Relaxed structures: P213 CoSi(110) on Fm-3m Cu(110)

3 cells of CoSi(110) on 9 of Cu(110), with [1-1-1] along [1-1-4]; the film is strained by −0.1% and −0.1% in the plane and +0.3% along its normal. The learned potential PET-MAD placed the film on the substrate, for up to three pairs of terminations. DFT then relaxed up to 6 Å on each side of the interface, with the rest of the substrate held and the rest of the film rigid, and the same atoms of each slab alone.

The interface (48 Co, 90 Cu and 48 Si atoms), relaxed in r2SCAN+rVV10:
186
Lattice="2.5239 7.1388 0 -10.0957 3.5694 0 0 0 38.4" pbc="T T F"
Cu -3.782 1.783 7.094
Cu -1.258 1.783 7.094
Cu -8.83 5.352 7.094
Cu -6.306 5.352 7.094
Cu -3.782 5.352 7.094
Cu -1.258 5.352 7.094
Cu 1.266 5.352 7.094
Cu -6.306 8.921 7.094
Cu -3.782 8.921 7.094
Cu -10.092 3.568 8.229
Cu -7.568 3.568 8.229
Cu -5.044 3.568 8.229
Cu -2.52 3.568 8.229
Cu 0.004 3.568 8.229
Cu -7.568 7.137 8.229
Cu -5.044 7.137 8.229
Cu -2.52 7.137 8.229
Cu 0.004 7.137 8.229
Cu -3.781 1.785 9.527
Cu -1.257 1.785 9.527
Cu -8.829 5.354 9.527
Cu -6.305 5.354 9.527
Cu -3.781 5.354 9.527
Cu -1.257 5.354 9.527
Cu 1.267 5.354 9.527
Cu -6.305 8.924 9.527
Cu -3.781 8.924 9.527
Cu -10.094 3.569 10.762
Cu -7.57 3.569 10.762
Cu -5.046 3.569 10.762
Cu -2.523 3.569 10.762
Cu 0.001 3.569 10.762
Cu -7.57 7.139 10.762
Cu -5.046 7.139 10.762
Cu -2.523 7.139 10.762
Cu 0.001 7.139 10.762
Cu -3.786 1.785 12
Cu -1.262 1.785 12
Cu -8.834 5.354 12
Cu -6.31 5.354 12
Cu -3.786 5.354 12
Cu -1.262 5.354 12
Cu 1.262 5.354 12
Cu -6.31 8.924 12
Cu -3.786 8.923 12
Cu -2.519 7.14 13.242
Cu -0.006 7.148 13.224
Cu -0.012 0.018 13.268
Cu 0.009 3.545 13.277
Cu -7.579 3.593 13.277
Cu -5.048 3.588 13.268
Cu -2.519 3.567 13.269
Cu -7.567 7.113 13.252
Cu -5.038 7.124 13.278
Cu -3.811 1.842 14.527
Cu -1.272 1.801 14.545
Cu -3.754 5.339 14.55
Cu -1.237 5.315 14.508
Cu 1.267 5.335 14.473
Cu -6.316 8.93 14.467
Cu -3.8 8.957 14.498
Cu -8.847 5.328 14.575
Cu -6.294 5.351 14.559
Cu -0.023 7.176 15.638
Cu -7.574 7.072 15.722
Cu -2.508 7.162 15.677
Cu -0.037 0.026 15.808
Cu -2.515 3.548 15.822
Cu 0.013 3.464 15.85
Cu -7.584 3.622 15.826
Cu -5.058 3.662 15.838
Cu -5.019 7.11 15.803
Cu 1.176 5.321 16.892
Cu -6.299 8.892 16.854
Cu -3.765 9.038 16.946
Cu -1.343 5.284 16.976
Cu -3.793 1.971 17.094
Cu -1.253 1.767 17.214
Cu -6.32 5.359 17.225
Cu -3.846 5.383 17.152
Cu -8.823 5.14 17.362
Cu -0.186 7.075 17.924
Cu -2.546 7.31 18.012
Cu -7.667 7.231 18.096
Cu 0.003 3.589 18.342
Cu -7.52 10.302 18.286
Cu -2.569 3.684 18.441
Cu -5.048 7.464 18.373
Cu -5.079 3.675 18.617
Cu -7.6 2.901 18.709
Si -7.457 5.073 19.424
Si -3.281 5.798 19.509
Si 0.964 7.294 19.723
Si -3.068 8.707 19.893
Co 0.417 1.319 20.073
Si -1.314 2.723 20.119
Co -5.501 5.935 20.14
Co -1.343 7.178 20.147
Si -7.155 7.566 20.236
Co -3.541 2.638 20.683
Co 0.708 3.839 20.756
Co -5.182 8.563 20.753
Co -6.181 3.566 20.883
Co -1.911 4.736 20.941
Co -7.786 9.57 20.992
Si -8.402 3.491 21.491
Si -0.009 5.855 21.547
Si -4.239 4.627 21.551
Co -7.648 5.66 21.638
Co -3.438 6.798 21.612
Co -1.777 0.946 21.719
Si 0.231 2.145 22.211
Si -5.651 6.866 22.218
Si -1.503 8.088 22.184
Si -2.333 3.046 22.572
Si -8.204 7.815 22.602
Si -3.985 8.977 22.564
Co -4.656 3.033 23.144
Si -6.424 4.459 23.14
Si -2.205 5.661 23.143
Co -0.435 4.234 23.162
Si 2.008 6.854 23.176
Co -6.309 8.994 23.155
Co -8.619 4.446 23.808
Co -4.416 5.623 23.805
Co -0.215 6.821 23.811
Co -1.053 1.776 24.078
Co -6.945 6.525 24.066
Co -2.74 7.714 24.066
Si -3.361 1.714 24.692
Co -6.813 2.679 24.697
Si 0.849 2.906 24.702
Co -2.609 3.869 24.695
Co 1.602 5.063 24.711
Si -5.04 7.662 24.696
Si -4.839 3.911 25.293
Si -0.632 5.101 25.293
Si -6.521 9.861 25.293
Si -7.365 4.804 25.686
Si -3.158 5.994 25.686
Si 1.049 7.184 25.686
Co 0.402 1.257 26.247
Co -5.487 6.016 26.247
Co -1.281 7.206 26.247
Si -1.366 2.688 26.258
Si -7.255 7.447 26.258
Si -3.049 8.637 26.258
Co -3.577 2.66 26.885
Co 0.63 3.85 26.885
Co -5.26 8.609 26.885
Co -6.099 3.559 27.135
Co -1.893 4.749 27.135
Co -7.782 9.508 27.135
Co -1.765 0.879 27.785
Si -8.416 3.515 27.807
Si -4.209 4.705 27.807
Co -7.654 5.638 27.785
Si -0.003 5.895 27.807
Co -3.448 6.828 27.785
Si 0.218 2.105 28.38
Si -5.671 6.864 28.38
Si -1.464 8.054 28.38
Si -2.316 3.029 28.743
Si -8.205 7.788 28.743
Si -3.998 8.978 28.743
Co -4.648 3.051 29.254
Co -0.441 4.241 29.254
Co -6.331 9 29.254
Si -6.434 4.51 29.496
Si -2.227 5.7 29.496
Si 1.979 6.89 29.496
Co -8.64 4.422 30.002
Co -4.433 5.612 30.002
Co -0.227 6.802 30.002
Co -1.05 1.845 30.177
Co -6.939 6.604 30.177
Co -2.732 7.794 30.177
Si -3.322 1.706 30.833
Co -6.829 2.661 30.816
Si 0.884 2.896 30.833
Co -2.623 3.851 30.816
Co 1.584 5.04 30.816
Si -5.005 7.655 30.833
Si -4.854 3.778 31.39
Si -0.647 4.968 31.39
Si -6.537 9.727 31.39

The strained slab of P213 CoSi(110) alone (48 Co and 48 Si atoms), relaxed in r2SCAN+rVV10:
96
Lattice="2.5239 7.1388 0 -10.0957 3.5694 0 0 0 25.6" pbc="T T F"
Si -7.441 4.919 6.846
Si -3.235 6.109 6.846
Si 0.972 7.299 6.846
Co 0.385 1.273 7.443
Si -1.329 2.747 7.388
Co -5.504 6.033 7.443
Co -1.297 7.222 7.443
Si -7.218 7.506 7.388
Si -3.012 8.696 7.388
Co -3.514 2.61 8.075
Co 0.692 3.8 8.075
Co -5.197 8.559 8.075
Co -6.117 3.59 8.239
Co -1.91 4.779 8.239
Co -7.799 9.539 8.239
Si -8.405 3.465 8.784
Si -4.199 4.654 8.784
Si 0.008 5.844 8.784
Co -1.761 0.887 8.997
Co -7.65 5.647 8.997
Co -3.443 6.837 8.997
Si 0.212 2.134 9.517
Si -5.677 6.893 9.518
Si -1.47 8.082 9.517
Si -2.309 3.053 9.884
Si -8.198 7.812 9.884
Si -3.991 9.002 9.884
Co -4.64 3.051 10.479
Co -0.434 4.241 10.479
Si -6.4 4.47 10.462
Si -2.193 5.66 10.462
Si 2.013 6.849 10.462
Co -6.323 9 10.479
Co -8.613 4.453 11.127
Co -4.406 5.643 11.127
Co -0.199 6.833 11.127
Co -1.053 1.776 11.385
Co -6.942 6.535 11.385
Co -2.736 7.724 11.385
Si -3.358 1.722 12.01
Co -6.807 2.682 12.013
Si 0.849 2.911 12.01
Co -2.6 3.872 12.013
Co 1.606 5.061 12.013
Si -5.04 7.67 12.01
Si -4.831 3.918 12.608
Si -0.624 5.107 12.608
Si -6.513 9.867 12.608
Si -7.357 4.81 13.002
Si -3.15 6 13.002
Si 1.056 7.19 13.002
Co 0.41 1.263 13.562
Si -1.358 2.694 13.573
Co -5.479 6.022 13.562
Co -1.273 7.212 13.562
Si -7.247 7.453 13.573
Si -3.041 8.643 13.573
Co -3.569 2.666 14.201
Co 0.637 3.856 14.201
Co -5.252 8.615 14.201
Co -6.092 3.565 14.45
Co -1.885 4.755 14.45
Co -7.774 9.514 14.45
Co -1.757 0.885 15.1
Si -8.408 3.521 15.122
Si -4.202 4.711 15.122
Co -7.646 5.645 15.1
Si 0.005 5.901 15.122
Co -3.44 6.834 15.1
Si 0.226 2.111 15.695
Si -5.663 6.87 15.695
Si -1.457 8.06 15.695
Si -2.308 3.035 16.059
Si -8.197 7.795 16.059
Si -3.99 8.984 16.059
Co -4.64 3.057 16.569
Co -0.434 4.247 16.569
Co -6.323 9.006 16.569
Si -6.426 4.517 16.811
Si -2.22 5.706 16.811
Si 1.987 6.896 16.811
Co -8.632 4.428 17.317
Co -4.426 5.618 17.317
Co -0.219 6.808 17.317
Co -1.042 1.851 17.492
Co -6.931 6.611 17.492
Co -2.724 7.8 17.492
Si -3.315 1.712 18.148
Co -6.822 2.667 18.132
Si 0.892 2.902 18.148
Co -2.615 3.857 18.132
Co 1.591 5.046 18.132
Si -4.997 7.661 18.148
Si -4.846 3.784 18.705
Si -0.64 4.974 18.705
Si -6.529 9.733 18.705
